Relaxed surfaces of Si3N4 (I-43d)

Miller indices refer to the conventional cell with roughly a = 6.4 Å. A slab's termination, or an adsorbate's site, needn't be the most stable one. Unless it was free, the lattice is the bulk crystal's, which may come from another functional.

A (110) slab (24 N and 18 Si atoms), relaxed in r2SCAN:
42
Lattice="5.5796 0 0 -1.8599 5.2605 0 0 0 27.3872" pbc="T T F"
N 3.008 4.13 6.905
N 0.256 3.32 7.344
Si 1.659 4.144 7.787
Si -1.294 3.931 7.923
Si 0.28 1.916 8.556
N 4.306 2.47 8.94
N 0.48 0.167 9.016
N 1.317 5.226 9.161
N 1.705 2.606 9.356
Si 3.122 1.603 9.713
Si 1.359 4.014 10.372
Si -1.42 5.049 10.746
N -0.187 3.859 11.127
N 3.494 1.685 11.426
N 2.673 4.351 11.426
N 0.742 1.256 11.664
Si -0.573 2.374 11.967
Si 2.235 1.392 12.569
Si 2.292 4.353 13.131
N 0.767 5.175 13.403
N -0.665 2.709 13.68
N 2.125 2.709 13.707
N 3.557 5.175 13.984
Si -0.498 4.353 14.257
Si 5.025 1.392 14.819
Si 2.216 2.374 15.421
N 3.532 1.256 15.723
N 0.704 1.685 15.962
N -0.117 4.351 15.961
N 2.602 3.859 16.261
Si 1.37 5.049 16.641
Si 4.149 4.014 17.015
Si 0.332 1.603 17.675
N 4.495 2.606 18.031
N -1.473 5.226 18.227
N 3.27 0.167 18.371
N 1.516 2.47 18.448
Si 3.07 1.916 18.832
Si 1.495 3.931 19.464
Si -1.131 4.144 19.6
N 3.046 3.32 20.043
N 0.218 4.13 20.482

A (110) slab (24 N and 18 Si atoms), relaxed in r2SCAN with the first 14 atoms held:
42
Lattice="5.5796 0 0 -1.8599 5.2605 0 0 0 26.8178" pbc="T T F"
Si 1.395 3.945 11.416
Si -1.395 4.932 11.985
N -0.116 3.781 12.27
N 3.603 1.644 12.555
N 2.674 4.274 12.555
N 0.814 1.151 12.84
Si -0.465 2.301 13.124
Si 2.325 1.315 13.694
Si 2.325 4.274 14.263
N 0.814 5.096 14.548
N -0.581 2.63 14.833
N 2.209 2.63 14.833
N 3.603 5.096 15.117
Si -0.465 4.274 15.402
Si -0.293 2.389 6.932
N 3.612 1.176 7.65
Si 2.377 2.218 7.895
N -0.054 4.048 8.042
N 0.837 1.593 8.079
N 2.738 3.831 8.195
Si 1.379 4.911 8.47
Si -1.339 3.992 9.13
Si 0.417 1.65 9.758
N 4.49 2.474 10.012
N 1.296 5.245 10.241
N 0.343 0.007 10.293
N 1.744 2.459 10.56
Si 3.246 1.613 10.852
Si -0.464 1.319 15.969
Si 2.306 2.236 16.515
N 3.608 1.119 16.805
N 0.781 1.687 17.092
N -0.121 4.335 17.177
N 2.684 3.674 17.337
Si 1.478 4.867 17.648
Si 4.12 3.976 18.253
Si 0.433 1.639 18.83
N 5.344 0.059 19.143
N 4.601 2.624 19.224
N 1.987 5.256 19.321
Si 3.307 1.591 19.57
N 1.775 1.957 19.722

A (100) slab (64 N and 48 Si atoms), relaxed in r2SCAN:
112
Lattice="9.1115 0 0 0 9.1115 0 0 0 26.6056" pbc="T T F"
N 2.642 5.507 7.35
N 6.925 0.518 7.37
N 4.249 1.78 7.367
N 8.949 6.229 7.352
N 0.582 1.862 7.652
N 6.253 4.877 7.657
Si 8.454 0.71 7.832
Si 2.686 1.489 7.81
Si 4.425 5.218 7.814
Si 7.41 6.118 7.85
N 4.587 6.952 7.844
Si 2.939 7.225 7.799
N 2.357 8.84 7.842
Si 5.594 1.176 8.17
Si 1.069 5.548 8.214
N 6.891 7.16 9.097
N 9.032 8.768 9.086
N 2.348 2.558 9.162
Si 0.661 2.739 9.168
Si 6.188 3.963 9.204
N 4.492 4.234 9.191
N 6.574 2.313 9.341
N 0.29 4.435 9.343
Si 5.243 7.537 9.308
N 2.039 6.849 9.38
Si 1.569 8.551 9.352
N 4.861 0.064 9.459
Si 7.973 7.961 10.129
Si 3.409 3.395 10.161
N 9.085 1.967 10.604
N 6.876 4.839 10.581
N 4.588 6.577 10.649
N 2.263 0.29 10.678
Si 7.362 1.721 10.789
Si 8.594 5.068 10.796
Si 4.005 0.577 10.855
Si 2.888 6.262 10.869
N 8.894 6.79 11.042
N 7.106 0.003 11.09
N 4.29 2.265 11.127
N 2.541 4.583 11.095
Si 5.731 5.684 11.621
Si 1.112 1.158 11.658
N 6.847 2.557 12.249
N 0.003 4.255 12.248
N 2.295 7.127 12.26
N 4.552 8.825 12.281
Si 5.154 2.835 12.501
Si 1.703 3.998 12.493
Si 0.585 7.39 12.475
Si 6.257 8.541 12.49
N 4.871 4.558 12.646
N 1.989 2.285 12.656
N 6.57 6.822 12.65
N 0.284 9.102 12.657
Si 7.984 3.399 13.26
Si 3.419 7.982 13.291
N 6.835 0.259 13.912
N 4.573 1.981 13.914
N 2.3 4.863 13.887
N 0.004 6.545 13.883
Si 8.551 0.57 14.069
Si 2.853 1.694 14.057
Si 4.015 5.144 14.051
Si 7.401 6.242 14.068
N 8.835 2.276 14.273
N 7.137 4.534 14.288
N 4.268 6.842 14.3
N 2.57 9.11 14.305
Si 5.697 1.108 14.93
Si 1.171 5.727 14.894
N 2.277 2.556 15.428
N 4.595 4.304 15.452
N 6.803 7.047 15.503
N 0.016 8.835 15.467
Si 0.587 2.832 15.695
Si 6.272 3.949 15.682
Si 5.081 7.357 15.754
Si 1.735 8.589 15.764
N 6.589 2.25 15.904
N 0.302 4.575 15.871
N 1.98 6.866 15.947
N 4.851 9.074 15.97
Si 3.409 3.435 16.391
Si 7.971 7.971 16.422
N 0.075 1.975 17.091
N 2.326 0.267 17.211
Si 7.548 1.593 17.243
N 6.861 4.797 17.171
Si 8.563 5.267 17.199
N 4.448 6.55 17.208
Si 3.976 0.653 17.345
N 4.248 2.35 17.359
N 2.572 4.493 17.391
Si 2.752 6.18 17.385
N 8.777 6.914 17.468
N 7.17 9.055 17.452
Si 5.56 5.769 18.338
Si 1.188 1.244 18.38
N 6.965 2.249 18.708
Si 5.231 2.413 18.737
Si 1.502 4.152 18.741
N 8.853 4.478 18.708
Si 0.72 7.495 18.719
Si 6.128 8.538 18.701
Si 7.238 3.897 18.752
N 4.888 0.587 18.893
N 1.874 6.259 18.901
N 1.793 2.589 19.183
N 5.521 4.195 19.202
N 6.24 7.001 19.201
N 0.528 9.025 19.179

A (211) slab (32 N and 24 Si atoms), relaxed in r2SCAN with the first 28 atoms held:
56
Lattice="5.5796 0 0 0 9.1115 0 0 0 23.0904" pbc="T T F"
N 5.463 0.285 9.49
N 2.674 4.271 9.49
Si 1.395 1.139 9.655
Si 4.185 3.417 9.655
N 2.674 0 9.984
N 5.463 4.556 9.984
Si 5.115 6.264 9.984
Si 2.325 7.403 9.984
Si 4.185 0.569 10.641
Si 1.395 3.986 10.641
N 3.603 6.549 10.805
N 0.814 7.119 10.805
N 1.279 2.278 10.97
N 4.069 2.278 10.97
N 1.744 4.841 12.121
N 4.533 8.827 12.121
Si 3.255 5.695 12.285
Si 0.465 7.973 12.285
N 1.744 0 12.614
Si 1.395 1.708 12.614
Si 4.185 2.847 12.614
N 4.533 4.556 12.614
Si 0.465 5.125 13.271
Si 3.255 8.542 13.271
N 5.463 1.993 13.436
N 2.674 2.563 13.436
N 0.349 6.834 13.6
N 3.139 6.834 13.6
N 3.602 4.926 6.819
N 0.813 8.741 6.819
N 3.643 0.006 7.244
N 0.854 4.55 7.244
Si 3.318 1.748 7.291
Si 0.529 2.807 7.291
Si 5.022 5.484 7.339
Si 2.232 8.183 7.339
Si 2.386 5.127 7.95
Si 5.176 8.541 7.95
N 1.791 1.984 8.152
N 4.581 2.572 8.152
N 2.254 6.828 8.354
N 5.043 6.84 8.354
N 3.518 0.26 14.744
N 0.728 4.296 14.744
Si 4.937 1.278 14.998
Si 2.147 3.277 14.998
Si 3.245 6.344 15.333
Si 0.455 7.323 15.333
N 3.193 4.587 15.386
N 0.403 9.08 15.386
Si 2.075 0.226 15.713
Si 4.865 4.329 15.713
N 4.867 6.221 15.993
N 2.077 7.446 15.993
N 2.002 1.952 16.103
N 4.792 2.604 16.103

A (332) slab (64 N and 48 Si atoms), relaxed in r2SCAN with the first 42 atoms held:
112
Lattice="9.1115 0 0 0 10.6842 0 0 0 24.4513" pbc="T T F"
N 0.285 4.189 10.723
N 8.827 9.531 10.723
Si 5.125 0.728 10.981
Si 3.986 6.071 10.981
N 4.556 4.432 11.153
N 4.556 9.774 11.153
N 6.834 0.789 11.324
Si 6.264 4.128 11.324
N 2.278 6.131 11.324
Si 2.847 9.47 11.324
N 1.993 0.303 11.41
N 7.119 5.646 11.41
Si 3.417 3.157 11.496
Si 5.695 8.499 11.496
N 4.271 1.76 12.097
N 4.841 7.102 12.097
Si 0.569 3.642 12.354
Si 8.542 8.984 12.354
N 0 2.003 12.526
N 0 7.345 12.526
Si 7.403 1.7 12.698
N 2.278 3.703 12.698
Si 1.708 7.042 12.698
N 6.834 9.045 12.698
N 6.549 3.217 12.784
N 2.563 8.559 12.784
Si 1.139 0.728 12.87
Si 7.973 6.071 12.87
N 8.827 4.674 13.47
N 0.285 10.016 13.47
Si 3.986 1.214 13.728
Si 5.125 6.556 13.728
N 4.556 4.917 13.9
N 4.556 10.259 13.9
N 2.278 1.275 14.071
Si 2.847 4.614 14.071
N 6.834 6.617 14.071
Si 6.264 9.956 14.071
N 7.119 0.789 14.157
Si 5.695 3.642 14.243
N 1.993 6.131 14.157
Si 3.417 8.984 14.243
N 9.08 1.002 6.873
N 0.032 6.344 6.873
Si 7.766 4.968 7.012
Si 1.346 10.31 7.012
N 2.199 2.826 7.144
N 6.913 8.168 7.144
N 6.366 2.04 7.224
Si 0.61 2.544 7.184
N 2.746 7.382 7.224
Si 8.502 7.886 7.184
Si 7.499 0.919 7.466
Si 1.612 6.261 7.466
N 8.704 3.67 7.95
N 0.408 9.012 7.95
N 4.528 3.931 8.306
N 4.583 9.273 8.306
Si 2.789 3.628 8.481
Si 6.322 8.97 8.481
Si 3.908 0.094 8.55
N 2.265 0.328 8.561
Si 5.668 2.606 8.62
Si 5.204 5.437 8.55
N 6.846 5.67 8.561
Si 3.443 7.948 8.62
N 1.933 5.131 8.7
N 7.179 10.473 8.7
N 4.815 1.253 9.371
N 4.297 6.595 9.371
Si 8.479 3.198 9.593
Si 0.632 8.54 9.593
N 9.095 1.544 9.752
N 0.016 6.887 9.752
Si 1.705 1.247 9.94
N 6.766 3.22 9.916
Si 7.407 6.589 9.94
N 2.346 8.562 9.916
N 2.582 2.75 10.021
N 6.529 8.092 10.021
Si 7.989 0.239 10.146
Si 1.122 5.581 10.146
N 4.804 2.297 14.78
N 4.307 7.639 14.78
Si 8.488 4.161 15.102
Si 0.624 9.503 15.102
Si 1.669 2.157 15.53
N 9.069 2.572 15.452
N 6.814 4.007 15.451
Si 7.443 7.499 15.53
N 0.042 7.915 15.452
N 2.298 9.349 15.451
N 2.523 3.79 15.64
N 6.589 9.132 15.64
Si 7.992 1.165 15.692
Si 1.12 6.507 15.692
N 0.228 0.121 16.174
N 8.884 5.463 16.174
Si 5.141 2.087 16.478
Si 3.971 7.429 16.478
N 1.495 0.786 16.736
N 6.577 1.038 16.745
Si 3.587 4.853 16.74
Si 6.203 5.002 16.725
N 7.616 6.128 16.736
N 2.534 6.38 16.745
Si 5.524 10.195 16.74
Si 2.908 10.344 16.725
N 4.19 0.731 16.872
N 4.921 6.073 16.872
N 4.926 3.697 17.192
N 4.186 9.039 17.192
